Relaxed crystal structures

RbKTe2 (P-6m2), relaxed in r2SCAN:
{"group": "P-6m2", "cell": {"a": 5.653, "c": 6.624}, "sites": [["K", "1c", "1/3", "2/3", 0], ["Rb", "1f", "2/3", "1/3", 0.5], ["Te", "2g", 0, 0, 0.2122]]}

CsRbTe2 (P-6m2), relaxed in r2SCAN:
{"group": "P-6m2", "cell": {"a": 5.94, "c": 6.77}, "sites": [["Rb", "1c", "1/3", "2/3", 0], ["Cs", "1f", "2/3", "1/3", 0.5], ["Te", "2g", 0, 0, 0.2074]]}

CsRbTe2 (P4/mmm), relaxed in r2SCAN:
{"group": "P4/mmm", "cell": {"a": 4.897, "c": 7.287}, "sites": [["Rb", "1c", 0.5, 0.5, 0], ["Cs", "1d", 0.5, 0.5, 0.5], ["Te", "2g", 0, 0, 0.1932]]}

CsRbTe2 (P-6m2), relaxed in r2SCAN:
{"group": "P-6m2", "cell": {"a": 6.052, "c": 6.493}, "sites": [["Cs", "1c", "1/3", "2/3", 0], ["Rb", "1f", "2/3", "1/3", 0.5], ["Te", "2g", 0, 0, 0.2177]]}
